Relaxed structures: I4/mmm In(101) on P42/mnm MoO2(101)

6 cells of In(101) on 2 of MoO2(101), with [10-1] along [10-1]; the film is strained by −1.0% and −2.7% in the plane and +3.1% along its normal. The learned potential PET-MAD placed the film on the substrate, for up to three pairs of terminations. DFT then relaxed up to 6 Å on each side of the interface, with the rest of the substrate held and the rest of the film rigid, and the same atoms of each slab alone.

The interface (In30Mo20O40), relaxed in r2SCAN+rVV10:
90
Lattice="0 5.6079 0 -9.8239 0 0 0 0 38.4" pbc="T T F"
O -8.702 1.42 7.265
O -3.791 1.42 7.265
O -8.486 4.228 7.267
O -3.574 4.228 7.267
Mo -7.523 2.648 8.004
Mo -2.611 2.648 8.004
Mo -9.663 5.453 8.004
Mo -4.751 5.453 8.004
O -6.268 1.129 8.464
O -1.356 1.129 8.464
O -6.011 3.932 8.463
O -1.099 3.932 8.463
O -8.743 0.258 9.617
O -3.831 0.258 9.617
O -8.448 3.062 9.614
O -3.536 3.062 9.614
Mo -7.304 1.494 10.177
Mo -2.392 1.494 10.177
Mo -4.974 4.297 10.174
Mo -0.062 4.297 10.174
O -5.9 2.633 10.935
O -0.988 2.633 10.935
O -6.377 5.438 10.936
O -1.465 5.438 10.936
O -8.349 1.468 11.964
O -3.437 1.468 11.964
O -8.839 4.268 11.965
O -3.927 4.268 11.965
Mo -4.912 2.611 12.709
Mo 0 2.611 12.709
Mo -7.368 5.415 12.709
Mo -2.456 5.415 12.709
O -5.98 1.034 13.267
O -1.062 1.032 13.269
O -6.306 3.836 13.269
O -1.387 3.838 13.267
O -8.422 0.234 14.344
O -3.508 0.244 14.344
O -8.77 3.038 14.344
O -3.86 3.048 14.344
Mo -4.946 1.478 14.916
Mo -0.022 1.463 14.921
Mo -7.346 4.267 14.921
Mo -2.422 4.281 14.916
O -6.43 2.573 15.646
O -1.51 2.576 15.618
O -5.858 5.38 15.618
O -0.938 5.378 15.646
O -8.849 1.463 16.698
O -3.929 1.493 16.681
O -8.344 4.266 16.698
O -3.439 4.297 16.681
Mo -7.365 2.492 17.517
Mo -2.443 2.453 17.465
Mo -4.926 5.257 17.465
Mo -0.004 5.295 17.518
O -6.259 0.957 17.901
O -1.363 0.996 17.918
O -6.006 3.801 17.917
O -1.11 3.76 17.902
In -7.817 0.372 19.669
In -9.381 3.177 19.674
In -4.044 1.03 19.941
In -3.326 3.834 19.94
In -1.034 0.433 20.431
In -6.338 3.233 20.428
In -6.249 0.547 22.312
In -1.131 3.357 22.322
In -2.99 0.83 23.06
In -4.39 3.634 23.062
In -9.376 0.473 23.19
In -7.821 3.276 23.188
In -9.414 2.669 25.818
In -6.139 2.669 25.818
In -2.865 2.669 25.818
In -7.777 5.473 25.818
In -4.502 5.473 25.818
In -1.228 5.473 25.818
In -7.777 1.719 28.553
In -4.502 1.719 28.553
In -1.227 1.719 28.553
In -9.414 4.523 28.553
In -6.139 4.523 28.553
In -2.865 4.523 28.553
In -9.415 0.765 31.314
In -6.14 0.765 31.314
In -2.865 0.765 31.314
In -7.777 3.569 31.314
In -4.503 3.569 31.314
In -1.228 3.569 31.314

The strained slab of I4/mmm In(101) alone (In30), relaxed in r2SCAN+rVV10:
30
Lattice="0 5.6079 0 -9.8239 0 0 0 0 24" pbc="T T F"
In -7.775 1.583 6.385
In -4.501 1.583 6.385
In -1.226 1.583 6.385
In -9.413 4.387 6.385
In -6.138 4.387 6.385
In -2.863 4.387 6.385
In -9.411 0.574 9.226
In -6.136 0.574 9.226
In -2.862 0.574 9.226
In -7.774 3.378 9.226
In -4.499 3.378 9.226
In -1.225 3.378 9.226
In -9.41 2.508 11.983
In -6.135 2.508 11.983
In -2.86 2.508 11.983
In -7.772 5.312 11.983
In -4.498 5.312 11.983
In -1.223 5.312 11.983
In -7.772 1.558 14.718
In -4.498 1.558 14.718
In -1.223 1.558 14.718
In -9.409 4.362 14.718
In -6.135 4.362 14.718
In -2.86 4.362 14.718
In -9.41 0.604 17.479
In -6.135 0.604 17.479
In -2.861 0.604 17.479
In -7.773 3.408 17.479
In -4.498 3.408 17.479
In -1.223 3.408 17.479
